Relaxed structures from a DFT study of C substituting for Si at the Σ5 (310)[001] symmetric tilt grain boundary in fluorite CoSi2

They can include metastable forms and reference structures, such as a clean host or a free molecule. Learned potentials proposed many of the starting structures, and made any amorphous part.

A periodic cell (1 C, 58 Co and 115 Si atoms), relaxed in r2SCAN with the first 30 atoms held:
174
Lattice="10.6311 0 0 0 8.4046 0 0 0 24.8159" pbc="T T T"
Co 2.725 0.786 0.029
Si 3.656 7.072 0.006
Co 8.019 0.847 0.064
Si 0.061 6.964 0.959
Si 1.296 2.67 1.147
Si 9.299 2.707 1.142
Si 6.72 2.503 1.173
Si 3.938 2.69 1.153
Co 5.468 6.508 1.215
Co 7.831 4.404 1.833
Si 4.041 0.046 1.969
Si 6.635 0.032 1.978
Si 9.235 0.237 1.963
Si 1.421 0.259 1.953
Co 2.629 4.325 1.968
Co 8.079 4.057 22.852
Si 1.355 8.123 22.975
Si 9.35 8.109 22.986
Si 1.401 2.174 23.518
Si 9.254 2.189 23.509
Co 5.449 6.568 23.541
Si 6.733 2.352 23.583
Si 3.936 2.537 23.591
Co 0.077 6.292 23.7
Co 10.608 3.738 24.37
Si 6.377 4.64 24.621
Co 4.04 4.792 24.641
Si 8.87 5.306 24.746
Si 1.798 5.151 24.792
Si 7.248 7.15 24.793
Co 5.316 1.775 2.722
Co 10.605 1.845 2.817
Si 1.358 5.993 2.815
Si 9.256 5.998 2.774
Si 3.981 5.967 2.881
Si 6.677 6.007 3.01
Si 9.23 3.523 3.619
Co 2.653 7.716 3.635
Si 1.341 3.503 3.659
Si 3.987 3.473 3.67
Si 6.614 3.481 3.659
Co 8.006 7.724 3.676
Co 10.594 5.191 4.432
Si 1.3 0.967 4.52
Si 4.001 0.977 4.495
Si 6.625 0.971 4.508
Si 9.323 0.983 4.543
Co 5.311 5.149 4.574
Co 2.663 2.637 5.339
Co 7.944 2.657 5.332
Si 1.319 6.856 5.323
Si 3.979 6.864 5.344
Si 6.654 6.868 5.389
Si 9.304 6.867 5.356
Si 1.326 4.352 6.112
Si 9.28 4.352 6.138
Co 5.311 0.144 6.202
Si 3.969 4.315 6.211
Si 6.652 4.34 6.238
Co 0 0.094 6.252
Si 1.324 1.805 7.012
Si 9.275 1.794 7.024
Co 2.641 6.026 7.015
Si 3.97 1.816 7.065
Si 6.644 1.817 7.084
Co 8.005 6.05 7.065
Co 0.001 3.503 7.769
Co 5.298 3.517 7.933
Si 3.971 7.703 7.865
Si 6.616 7.688 7.904
Si 1.315 7.674 7.953
Si 9.363 7.684 7.999
Si 1.305 5.166 8.624
Co 2.597 0.967 8.75
Si 3.912 5.17 8.714
Si 6.676 5.173 8.7
Si 9.38 5.213 8.679
Co 7.985 0.925 8.791
Si 9.293 2.667 9.421
Si 1.286 2.69 9.506
Si 3.85 2.75 9.518
Si 6.67 2.72 9.634
Co 5.27 6.79 9.625
Co 0.199 6.799 9.839
Si 3.968 0.116 10.329
Co 8.144 4.376 10.341
Si 6.574 0.094 10.383
Co 2.451 4.439 10.466
Si 1.306 0.279 10.579
Si 9.324 0.267 10.584
Co 5.153 1.868 11.126
Si 3.787 6.097 11.138
Si 9.093 6.267 11.126
Si 6.626 5.857 11.176
C 1.595 6.172 11.233
Co 10.537 2.169 11.266
Co 0.183 4.917 11.662
Co 6.591 3.638 12.237
Si 4.229 3.779 12.193
Si 1.706 3.152 12.342
Si 3.341 1.272 12.363
Si 6.955 1.374 12.396
Si 8.891 3.383 12.351
Co 2.538 7.558 12.378
Co 7.864 7.664 12.43
Si 10.55 1.487 13.34
Si 1.337 5.763 13.428
Si 9.372 5.75 13.496
Si 3.906 5.922 13.548
Co 5.136 1.901 13.604
Si 6.683 5.75 13.554
Co 2.76 4.052 14.216
Co 8.022 4.12 14.34
Si 1.382 8.213 14.321
Si 9.188 8.187 14.332
Si 3.972 8.397 14.357
Si 6.569 8.394 14.363
Co 0.026 6.583 15.143
Co 5.292 6.66 15.103
Si 1.356 2.444 15.159
Si 9.267 2.443 15.213
Si 6.645 2.479 15.239
Si 3.936 2.442 15.384
Co 2.613 0.712 16.041
Co 7.963 0.723 16.02
Si 1.38 4.913 15.986
Si 9.297 4.933 16.039
Si 4 4.952 16.036
Si 6.642 4.963 16.047
Co 0.026 3.242 16.834
Co 5.318 3.289 16.94
Si 1.315 7.42 16.873
Si 9.314 7.443 16.859
Si 3.994 7.46 16.894
Si 6.62 7.452 16.875
Si 1.324 1.556 17.733
Si 3.986 1.557 17.748
Si 6.641 1.573 17.727
Si 9.303 1.566 17.709
Co 2.674 5.766 17.707
Co 7.963 5.787 17.721
Si 1.343 4.073 18.537
Si 9.295 4.069 18.522
Co 0.003 8.276 18.548
Si 3.982 4.094 18.611
Si 6.652 4.109 18.599
Co 5.32 8.282 18.588
Co 2.657 2.383 19.416
Co 7.974 2.401 19.414
Si 1.342 6.593 19.409
Si 3.985 6.6 19.448
Si 9.304 6.599 19.404
Si 6.66 6.61 19.452
Si 1.352 0.68 20.23
Si 9.303 0.713 20.205
Co 10.615 4.885 20.206
Si 4.007 0.728 20.29
Si 6.64 0.731 20.27
Co 5.314 4.911 20.319
Si 1.277 3.167 21.057
Si 9.329 3.182 21.078
Si 3.926 3.255 21.101
Si 6.692 3.254 21.108
Co 2.668 7.451 21.164
Co 8.031 7.479 21.151
Si 1.32 5.751 21.84
Si 6.733 5.72 21.891
Si 9.33 5.731 21.907
Co 10.629 1.368 21.952
Co 5.315 1.631 22.029
Si 3.958 5.67 22.048
Si 6.658 8.321 22.747
Co 2.455 4.044 22.772
Si 4.028 8.318 22.777

A slab (1 C, 58 Co and 115 Si atoms, net moment 2.1 μB), relaxed in r2SCAN with the first 30 atoms held:
174
Lattice="10.6311 0 0 0 8.4046 0 0 0 37.41" pbc="T T F"
Co 8.067 4.074 16.045
Si 1.344 8.139 16.164
Si 9.346 8.125 16.172
Si 1.404 2.187 16.713
Si 9.239 2.201 16.705
Co 5.44 6.574 16.734
Si 6.723 2.365 16.77
Si 3.931 2.54 16.78
Co 0.066 6.302 16.896
Co 10.599 3.744 17.556
Si 6.369 4.648 17.812
Co 4.032 4.795 17.834
Si 8.862 5.316 17.937
Co 2.718 0.79 18.036
Si 1.79 5.16 17.973
Si 3.649 7.077 18.015
Si 7.239 7.159 17.986
Co 8.003 0.861 18.071
Si 0.05 6.97 18.975
Si 9.291 2.719 19.149
Si 6.713 2.516 19.182
Si 1.285 2.681 19.154
Si 3.923 2.696 19.159
Co 5.461 6.512 19.225
Co 7.825 4.416 19.842
Si 6.624 0.042 19.986
Si 4.031 0.055 19.976
Si 9.226 0.244 19.969
Si 1.411 0.268 19.961
Co 2.617 4.339 19.97
Si 10.623 1.451 6.503
Co 5.287 1.533 6.808
Si 9.371 5.75 6.824
Si 1.227 5.724 6.862
Si 3.936 5.68 6.882
Co 2.613 4.083 7.545
Co 7.977 4.1 7.561
Si 1.393 8.197 7.587
Si 9.22 8.179 7.566
Si 3.965 8.306 7.597
Si 6.634 8.349 7.654
Co 5.323 6.604 8.299
Si 1.301 2.383 8.418
Si 3.968 2.435 8.399
Si 6.643 2.421 8.401
Si 9.284 2.43 8.398
Co 0 6.637 8.54
Si 3.979 4.898 9.248
Si 6.645 4.932 9.205
Si 9.268 4.924 9.246
Co 2.662 0.712 9.265
Co 7.988 0.727 9.275
Si 1.341 4.91 9.271
Co 5.308 3.253 10.104
Co 10.616 3.251 10.077
Si 4.024 7.426 10.056
Si 6.633 7.428 10.064
Si 1.349 7.46 10.143
Si 9.289 7.467 10.154
Si 1.318 1.562 10.93
Si 3.994 1.557 10.922
Si 6.642 1.575 10.928
Si 9.314 1.562 10.945
Co 2.695 5.77 10.935
Co 7.941 5.765 10.936
Si 1.345 4.071 11.759
Si 3.99 4.077 11.795
Si 6.628 4.087 11.775
Si 9.278 4.07 11.752
Co 0.016 8.284 11.82
Co 5.321 8.269 11.762
Co 2.665 2.381 12.605
Co 7.961 2.402 12.621
Si 1.354 6.592 12.634
Si 9.294 6.599 12.62
Si 3.992 6.599 12.668
Si 6.652 6.604 12.656
Si 9.287 0.722 13.433
Co 10.615 4.896 13.412
Si 1.371 0.692 13.461
Si 4.014 0.725 13.472
Si 6.625 0.729 13.463
Co 5.31 4.905 13.506
Si 1.278 3.175 14.248
Si 9.323 3.198 14.279
Si 3.928 3.255 14.291
Si 6.683 3.259 14.304
Co 8.012 7.484 14.347
Co 2.679 7.458 14.372
Si 6.72 5.722 15.085
Si 9.321 5.747 15.105
Si 1.323 5.762 15.054
Co 10.624 1.396 15.155
Co 5.31 1.634 15.223
Si 3.96 5.67 15.24
Si 6.65 8.329 15.946
Co 2.46 4.046 15.96
Si 4.025 8.331 15.982
Co 5.301 1.79 20.724
Co 10.597 1.863 20.807
Si 1.343 6.003 20.83
Si 9.249 6.011 20.795
Si 3.964 5.979 20.882
Si 6.669 6.016 21.018
Si 9.233 3.544 21.616
Co 2.642 7.728 21.64
Si 1.32 3.528 21.667
Si 3.972 3.489 21.675
Si 6.602 3.497 21.656
Co 7.994 7.734 21.683
Si 1.302 1 22.5
Si 3.972 1.006 22.491
Si 6.621 0.995 22.494
Si 9.306 1.014 22.517
Co 10.584 5.203 22.462
Co 5.293 5.157 22.576
Co 2.637 2.673 23.342
Co 7.951 2.688 23.315
Si 1.298 6.879 23.33
Si 3.964 6.875 23.337
Si 6.641 6.88 23.387
Si 9.283 6.881 23.38
Co 5.29 0.165 24.165
Co 10.621 0.159 24.188
Si 3.952 4.334 24.232
Si 6.631 4.342 24.229
Si 1.287 4.363 24.182
Si 9.291 4.354 24.177
Si 1.302 1.847 25.023
Si 3.96 1.835 25.04
Si 6.624 1.833 24.997
Si 9.284 1.846 25.012
Co 2.623 6.049 25.012
Co 7.965 6.017 25.075
Si 3.939 7.739 25.833
Co 5.311 3.503 25.929
Co 10.599 3.528 25.909
Si 1.313 7.736 25.879
Si 6.63 7.741 25.852
Si 9.281 7.741 25.868
Co 2.621 1.01 26.739
Co 7.949 1.017 26.701
Si 1.298 5.237 26.704
Si 3.961 5.227 26.695
Si 6.638 5.186 26.735
Si 9.251 5.178 26.758
Si 6.645 2.664 27.544
Co 5.282 6.928 27.498
Co 10.606 6.913 27.541
Si 1.26 2.627 27.592
Si 3.986 2.65 27.577
Si 9.294 2.687 27.551
Co 2.633 4.321 28.291
Si 3.951 0.148 28.384
Si 6.603 0.191 28.395
Si 9.251 0.189 28.419
Si 1.275 0.201 28.473
Co 7.925 4.318 28.571
Si 9.303 6.123 29.123
Si 6.541 6.151 29.105
Si 4.015 5.93 29.227
Co 10.485 1.896 29.329
Si 1.197 5.885 29.296
Co 5.324 1.931 29.352
C 6.88 2.948 29.592
Si 1.399 3.439 29.979
Co 2.63 7.599 29.979
Co 7.92 7.633 30.04
Si 3.769 3.453 30.119
Si 8.596 2.654 30.25
Co 5.867 4.345 30.205
Co 10.004 4.385 30.385
Si 3.824 0.905 30.702
Si 7.894 5.335 30.969

A slab (1 C, 58 Co and 115 Si atoms, net moment 1.3 μB), relaxed in r2SCAN with the first 30 atoms held:
174
Lattice="10.6311 0 0 0 8.4046 0 0 0 37.41" pbc="T T F"
Co 8.067 4.074 16.045
Si 1.344 8.139 16.164
Si 9.346 8.125 16.172
Si 1.404 2.187 16.713
Si 9.239 2.201 16.705
Co 5.44 6.574 16.734
Si 6.723 2.365 16.77
Si 3.931 2.54 16.78
Co 0.066 6.302 16.896
Co 10.599 3.744 17.556
Si 6.369 4.648 17.812
Co 4.032 4.795 17.834
Si 8.862 5.316 17.937
Co 2.718 0.79 18.036
Si 1.79 5.16 17.973
Si 3.649 7.077 18.015
Si 7.239 7.159 17.986
Co 8.003 0.861 18.071
Si 0.05 6.97 18.975
Si 9.291 2.719 19.149
Si 6.713 2.516 19.182
Si 1.285 2.681 19.154
Si 3.923 2.696 19.159
Co 5.461 6.512 19.225
Co 7.825 4.416 19.842
Si 6.624 0.042 19.986
Si 4.031 0.055 19.976
Si 9.226 0.244 19.969
Si 1.411 0.268 19.961
Co 2.617 4.339 19.97
Co 5.279 1.543 6.798
Si 9.373 5.803 6.826
Si 1.235 5.74 6.876
Si 3.876 5.715 6.878
C 10.617 1.207 7.369
Co 2.603 4.076 7.581
Co 8.003 4.096 7.553
Si 3.954 8.32 7.586
Si 9.32 8.241 7.672
Si 1.297 8.261 7.703
Si 6.609 8.364 7.654
Co 5.315 6.606 8.281
Si 1.254 2.337 8.391
Si 3.972 2.442 8.399
Si 6.645 2.439 8.388
Si 9.329 2.375 8.374
Co 0.012 6.607 8.57
Si 3.982 4.904 9.25
Si 6.644 4.935 9.193
Si 9.258 4.922 9.246
Co 2.681 0.72 9.261
Co 7.963 0.731 9.257
Si 1.357 4.911 9.291
Co 5.314 3.262 10.1
Co 10.615 3.261 10.063
Si 4.029 7.428 10.053
Si 6.624 7.428 10.057
Si 1.373 7.453 10.164
Si 9.269 7.46 10.163
Si 1.322 1.573 10.924
Si 4.001 1.567 10.926
Si 6.638 1.579 10.929
Si 9.304 1.571 10.931
Co 2.712 5.775 10.949
Co 7.926 5.767 10.936
Si 9.275 4.074 11.747
Si 1.348 4.073 11.757
Si 3.993 4.074 11.796
Si 6.629 4.085 11.778
Co 0.01 8.294 11.801
Co 5.321 8.272 11.764
Co 2.665 2.382 12.607
Co 7.962 2.403 12.617
Si 1.352 6.598 12.633
Si 9.29 6.602 12.615
Si 3.997 6.603 12.68
Si 6.651 6.607 12.661
Si 9.287 0.726 13.428
Co 10.614 4.899 13.405
Si 1.367 0.697 13.454
Si 4.012 0.727 13.473
Si 6.628 0.731 13.462
Co 5.312 4.903 13.508
Si 1.275 3.178 14.247
Si 9.322 3.199 14.277
Si 3.928 3.256 14.293
Si 6.685 3.259 14.305
Co 8.016 7.486 14.345
Co 2.673 7.462 14.371
Si 6.721 5.724 15.087
Si 9.322 5.745 15.104
Si 1.321 5.762 15.052
Co 10.623 1.397 15.153
Co 5.311 1.633 15.221
Si 3.959 5.675 15.238
Si 6.652 8.328 15.945
Co 2.46 4.047 15.959
Si 4.024 8.331 15.981
Co 5.304 1.787 20.725
Co 10.595 1.866 20.808
Si 1.343 6.004 20.832
Si 9.252 6.01 20.798
Si 3.961 5.982 20.881
Si 6.672 6.018 21.014
Si 9.229 3.545 21.624
Co 2.646 7.727 21.644
Si 1.321 3.53 21.664
Si 3.978 3.489 21.665
Si 6.601 3.497 21.659
Co 7.99 7.737 21.681
Si 1.309 1.005 22.491
Si 3.985 0.997 22.504
Si 6.614 0.993 22.511
Si 9.291 1.024 22.508
Co 10.588 5.203 22.469
Co 5.29 5.163 22.566
Co 2.651 2.676 23.328
Co 7.937 2.689 23.323
Si 1.319 6.87 23.339
Si 3.961 6.873 23.354
Si 6.623 6.886 23.379
Si 9.28 6.877 23.367
Co 5.294 0.154 24.202
Co 10.616 0.159 24.159
Si 3.959 4.335 24.221
Si 6.621 4.341 24.232
Si 1.303 4.363 24.171
Si 9.281 4.356 24.18
Si 1.31 1.843 24.99
Si 9.273 1.843 25.011
Si 3.982 1.857 25.027
Si 6.615 1.854 25.036
Co 7.934 6.031 25.048
Co 2.648 6.024 25.055
Si 1.357 7.763 25.808
Si 9.239 7.757 25.817
Co 5.295 3.547 25.937
Co 10.622 3.508 25.879
Si 3.974 7.72 25.892
Si 6.587 7.698 25.917
Co 2.644 1.032 26.689
Co 7.925 0.999 26.708
Si 1.308 5.205 26.723
Si 9.295 5.204 26.677
Si 3.903 5.182 26.777
Si 6.67 5.193 26.771
Co 10.626 6.971 27.405
Si 9.303 2.638 27.535
Si 1.286 2.66 27.563
Si 3.955 2.694 27.564
Si 6.65 2.716 27.612
Co 5.243 6.834 27.668
Si 1.265 0.211 28.345
Si 6.637 0.118 28.398
Si 3.932 0.202 28.386
Si 9.239 0.172 28.42
Co 8.12 4.362 28.448
Co 2.524 4.35 28.565
Si 9.393 6.151 29.03
Si 1.229 6.142 29.167
Co 5.305 1.801 29.271
Co 10.579 1.846 29.3
Si 6.545 5.895 29.251
Si 3.79 6.162 29.255
Si 4.199 3.628 29.944
Co 2.516 7.827 30.05
Si 8.759 2.902 30.14
Co 10.581 4.327 30.051
Co 7.923 7.54 30.076
Si 1.772 2.871 30.151
Co 6.561 3.64 30.223
Si 6.991 1.158 30.644
Si 3.636 1.241 30.692
Si 8.255 5.232 30.916

A slab (1 C, 58 Co and 115 Si atoms, net moment 1.8 μB), relaxed in r2SCAN with the first 30 atoms held:
174
Lattice="10.6311 0 0 0 8.4046 0 0 0 37.41" pbc="T T F"
Co 8.067 4.074 16.045
Si 1.344 8.139 16.164
Si 9.346 8.125 16.172
Si 1.404 2.187 16.713
Si 9.239 2.201 16.705
Co 5.44 6.574 16.734
Si 6.723 2.365 16.77
Si 3.931 2.54 16.78
Co 0.066 6.302 16.896
Co 10.599 3.744 17.556
Si 6.369 4.648 17.812
Co 4.032 4.795 17.834
Si 8.862 5.316 17.937
Co 2.718 0.79 18.036
Si 1.79 5.16 17.973
Si 3.649 7.077 18.015
Si 7.239 7.159 17.986
Co 8.003 0.861 18.071
Si 0.05 6.97 18.975
Si 9.291 2.719 19.149
Si 6.713 2.516 19.182
Si 1.285 2.681 19.154
Si 3.923 2.696 19.159
Co 5.461 6.512 19.225
Co 7.825 4.416 19.842
Si 6.624 0.042 19.986
Si 4.031 0.055 19.976
Si 9.226 0.244 19.969
Si 1.411 0.268 19.961
Co 2.617 4.339 19.97
Si 1.228 5.58 6.79
Si 1.908 7.837 6.823
Co 5.242 1.677 6.871
Si 4.235 5.287 6.918
Si 9.477 6.027 6.88
Si 6.527 0.028 7.643
C 0.705 0.571 7.597
Co 2.607 4 7.604
Si 4.059 8.296 7.579
Co 8.01 4.383 7.669
Si 9.526 8.357 7.668
Si 1.186 2.315 8.278
Co 5.349 6.596 8.294
Si 6.635 2.566 8.377
Si 3.842 2.332 8.477
Si 9.114 2.681 8.519
Co 0.417 6.914 8.553
Co 2.373 0.44 9.068
Co 8.04 0.797 9.113
Si 3.971 4.88 9.31
Si 6.584 4.939 9.308
Si 1.405 4.958 9.284
Si 9.43 5.146 9.251
Co 0.008 3.297 10.002
Si 4.02 7.401 10.034
Si 6.681 7.479 10.034
Co 5.247 3.18 10.125
Si 9.332 7.525 10.113
Si 1.394 7.396 10.425
Si 3.891 1.466 10.85
Si 1.298 1.578 10.876
Si 6.674 1.558 10.886
Si 9.313 1.596 10.934
Co 7.993 5.822 10.917
Co 2.729 5.754 11.009
Si 9.295 4.095 11.73
Co 5.311 8.283 11.709
Si 4 4.042 11.831
Si 1.338 4.065 11.762
Si 6.641 4.11 11.752
Co 10.619 8.32 11.843
Co 2.644 2.342 12.562
Co 7.965 2.417 12.587
Si 6.657 6.617 12.637
Si 9.3 6.615 12.641
Si 1.347 6.583 12.714
Si 4.021 6.613 12.699
Si 6.62 0.737 13.437
Co 10.612 4.888 13.418
Si 1.364 0.686 13.486
Si 4.019 0.721 13.465
Si 9.264 0.741 13.465
Co 5.324 4.905 13.495
Si 1.282 3.164 14.239
Si 3.925 3.236 14.27
Si 9.315 3.201 14.275
Si 6.692 3.257 14.297
Co 7.997 7.486 14.342
Co 2.688 7.459 14.387
Si 6.722 5.721 15.083
Si 9.315 5.746 15.109
Si 1.326 5.754 15.081
Co 10.624 1.403 15.164
Co 5.315 1.636 15.213
Si 3.968 5.666 15.241
Co 2.472 4.036 15.944
Si 6.644 8.331 15.944
Si 4.031 8.339 15.991
Co 5.304 1.788 20.725
Co 10.595 1.866 20.808
Si 1.344 6.005 20.832
Si 9.252 6.011 20.798
Si 3.96 5.982 20.881
Si 6.673 6.018 21.014
Si 9.229 3.546 21.624
Co 2.646 7.728 21.644
Si 1.321 3.53 21.663
Si 3.978 3.489 21.665
Si 6.601 3.498 21.659
Co 7.99 7.738 21.682
Si 1.309 1.005 22.491
Si 3.985 0.998 22.504
Si 6.614 0.993 22.511
Si 9.291 1.024 22.508
Co 10.588 5.203 22.469
Co 5.29 5.163 22.566
Co 2.65 2.677 23.328
Co 7.937 2.69 23.323
Si 1.319 6.87 23.339
Si 3.961 6.874 23.354
Si 6.623 6.886 23.379
Si 9.28 6.878 23.367
Co 5.294 0.155 24.202
Co 10.616 0.16 24.159
Si 3.959 4.335 24.221
Si 6.621 4.341 24.232
Si 1.303 4.363 24.171
Si 9.282 4.357 24.179
Si 1.31 1.843 24.99
Si 9.273 1.843 25.01
Si 3.982 1.857 25.027
Si 6.615 1.855 25.036
Co 7.934 6.032 25.048
Co 2.648 6.025 25.055
Si 1.357 7.763 25.808
Si 9.239 7.758 25.817
Co 5.295 3.548 25.937
Co 10.622 3.508 25.879
Si 3.973 7.72 25.892
Si 6.587 7.699 25.916
Co 2.644 1.033 26.689
Co 7.925 0.999 26.708
Si 1.308 5.205 26.722
Si 9.295 5.205 26.677
Si 3.903 5.183 26.776
Si 6.67 5.194 26.771
Co 10.626 6.972 27.404
Si 9.303 2.639 27.535
Si 1.286 2.661 27.563
Si 3.955 2.695 27.564
Si 6.65 2.716 27.612
Co 5.243 6.834 27.667
Si 1.266 0.211 28.345
Si 6.637 0.119 28.397
Si 3.932 0.202 28.386
Si 9.239 0.173 28.42
Co 8.12 4.363 28.449
Co 2.524 4.35 28.565
Si 9.393 6.152 29.03
Si 1.229 6.143 29.167
Co 5.304 1.802 29.27
Co 10.579 1.846 29.3
Si 6.543 5.895 29.252
Si 3.79 6.162 29.255
Si 4.199 3.629 29.944
Co 10.58 4.327 30.05
Co 2.516 7.828 30.049
Si 8.758 2.902 30.141
Co 7.922 7.54 30.076
Si 1.771 2.873 30.151
Co 6.561 3.64 30.224
Si 6.991 1.158 30.644
Si 3.635 1.242 30.691
Si 8.255 5.232 30.915

A slab (58 Co and 116 Si atoms, net moment 1.5 μB), relaxed in r2SCAN with the first 30 atoms held:
174
Lattice="10.6311 0 0 0 8.4046 0 0 0 37.41" pbc="T T F"
Co 8.067 4.074 16.045
Si 1.344 8.139 16.164
Si 9.346 8.125 16.172
Si 1.404 2.187 16.713
Si 9.239 2.201 16.705
Co 5.44 6.574 16.734
Si 6.723 2.365 16.77
Si 3.931 2.54 16.78
Co 0.066 6.302 16.896
Co 10.599 3.744 17.556
Si 6.369 4.648 17.812
Co 4.032 4.795 17.834
Si 8.862 5.316 17.937
Co 2.718 0.79 18.036
Si 1.79 5.16 17.973
Si 3.649 7.077 18.015
Si 7.239 7.159 17.986
Co 8.003 0.861 18.071
Si 0.05 6.97 18.975
Si 9.291 2.719 19.149
Si 6.713 2.516 19.182
Si 1.285 2.681 19.154
Si 3.923 2.696 19.159
Co 5.461 6.512 19.225
Co 7.825 4.416 19.842
Si 6.624 0.042 19.986
Si 4.031 0.055 19.976
Si 9.226 0.244 19.969
Si 1.411 0.268 19.961
Co 2.617 4.339 19.97
Si 10.622 1.45 6.503
Co 5.286 1.532 6.809
Si 9.367 5.749 6.824
Si 1.225 5.72 6.862
Si 3.929 5.688 6.884
Co 2.614 4.083 7.546
Co 7.976 4.098 7.562
Si 1.393 8.198 7.587
Si 9.218 8.179 7.565
Si 3.964 8.304 7.594
Si 6.634 8.348 7.654
Co 5.323 6.603 8.3
Si 1.301 2.383 8.418
Si 3.968 2.435 8.399
Si 6.642 2.42 8.402
Si 9.283 2.43 8.398
Co -0.001 6.636 8.537
Si 3.979 4.897 9.248
Si 6.645 4.931 9.205
Si 9.268 4.924 9.245
Co 2.662 0.711 9.265
Co 7.988 0.727 9.275
Si 1.341 4.91 9.271
Co 5.308 3.253 10.104
Co 10.616 3.25 10.077
Si 4.024 7.426 10.056
Si 6.633 7.428 10.065
Si 1.348 7.459 10.142
Si 9.29 7.467 10.153
Si 1.318 1.561 10.93
Si 3.993 1.557 10.922
Si 6.642 1.575 10.929
Si 9.314 1.562 10.945
Co 2.695 5.77 10.935
Co 7.941 5.765 10.936
Si 1.345 4.071 11.759
Si 3.99 4.077 11.795
Si 6.628 4.087 11.775
Si 9.278 4.07 11.752
Co 0.016 8.283 11.82
Co 5.321 8.269 11.762
Co 2.665 2.381 12.606
Co 7.961 2.401 12.621
Si 1.354 6.592 12.634
Si 9.294 6.599 12.62
Si 3.992 6.599 12.668
Si 6.652 6.604 12.656
Si 9.287 0.722 13.433
Co 10.615 4.896 13.412
Si 1.37 0.692 13.461
Si 4.013 0.725 13.472
Si 6.625 0.729 13.463
Co 5.31 4.905 13.506
Si 1.278 3.175 14.248
Si 9.322 3.198 14.279
Si 3.928 3.255 14.291
Si 6.683 3.259 14.304
Co 8.012 7.484 14.347
Co 2.678 7.458 14.372
Si 6.72 5.722 15.085
Si 9.321 5.747 15.105
Si 1.323 5.762 15.054
Co 10.624 1.396 15.156
Co 5.31 1.634 15.222
Si 3.96 5.67 15.24
Si 6.65 8.329 15.946
Co 2.46 4.046 15.96
Si 4.025 8.332 15.982
Co 5.304 1.787 20.725
Co 10.595 1.866 20.807
Si 1.343 6.004 20.832
Si 9.252 6.011 20.798
Si 3.96 5.982 20.881
Si 6.673 6.018 21.014
Si 9.229 3.546 21.624
Co 2.646 7.728 21.644
Si 1.321 3.53 21.664
Si 3.979 3.489 21.664
Si 6.601 3.497 21.659
Co 7.99 7.737 21.681
Si 1.31 1.005 22.491
Si 3.985 0.997 22.504
Si 6.614 0.993 22.511
Si 9.291 1.024 22.508
Co 10.588 5.203 22.469
Co 5.29 5.163 22.565
Co 2.651 2.677 23.328
Co 7.937 2.69 23.322
Si 1.319 6.87 23.339
Si 3.961 6.874 23.354
Si 6.623 6.886 23.379
Si 9.28 6.878 23.367
Co 5.294 0.155 24.202
Co 10.617 0.159 24.159
Si 3.959 4.335 24.22
Si 6.621 4.341 24.232
Si 1.303 4.363 24.171
Si 9.281 4.356 24.18
Si 1.31 1.843 24.989
Si 9.273 1.843 25.01
Si 3.982 1.857 25.027
Si 6.615 1.854 25.036
Co 7.934 6.031 25.048
Co 2.648 6.024 25.055
Si 1.357 7.763 25.808
Si 9.239 7.757 25.817
Co 5.295 3.548 25.936
Co 10.622 3.508 25.879
Si 3.974 7.72 25.892
Si 6.587 7.698 25.916
Co 2.644 1.032 26.689
Co 7.926 0.999 26.708
Si 1.308 5.205 26.722
Si 9.295 5.204 26.677
Si 3.903 5.182 26.777
Si 6.67 5.193 26.771
Co 10.626 6.971 27.404
Si 9.303 2.638 27.535
Si 1.286 2.66 27.563
Si 3.955 2.695 27.564
Si 6.65 2.716 27.611
Co 5.243 6.834 27.667
Si 1.266 0.211 28.345
Si 6.637 0.119 28.397
Si 3.932 0.202 28.386
Si 9.239 0.172 28.419
Co 8.12 4.362 28.449
Co 2.523 4.349 28.566
Si 9.394 6.151 29.03
Si 1.229 6.142 29.167
Co 5.305 1.802 29.27
Co 10.579 1.845 29.3
Si 6.543 5.895 29.252
Si 3.79 6.162 29.255
Si 4.199 3.628 29.944
Co 10.582 4.326 30.05
Co 2.516 7.828 30.049
Si 8.759 2.902 30.141
Co 7.923 7.54 30.076
Si 1.772 2.87 30.151
Co 6.561 3.641 30.224
Si 6.992 1.158 30.643
Si 3.637 1.241 30.692
Si 8.256 5.232 30.916
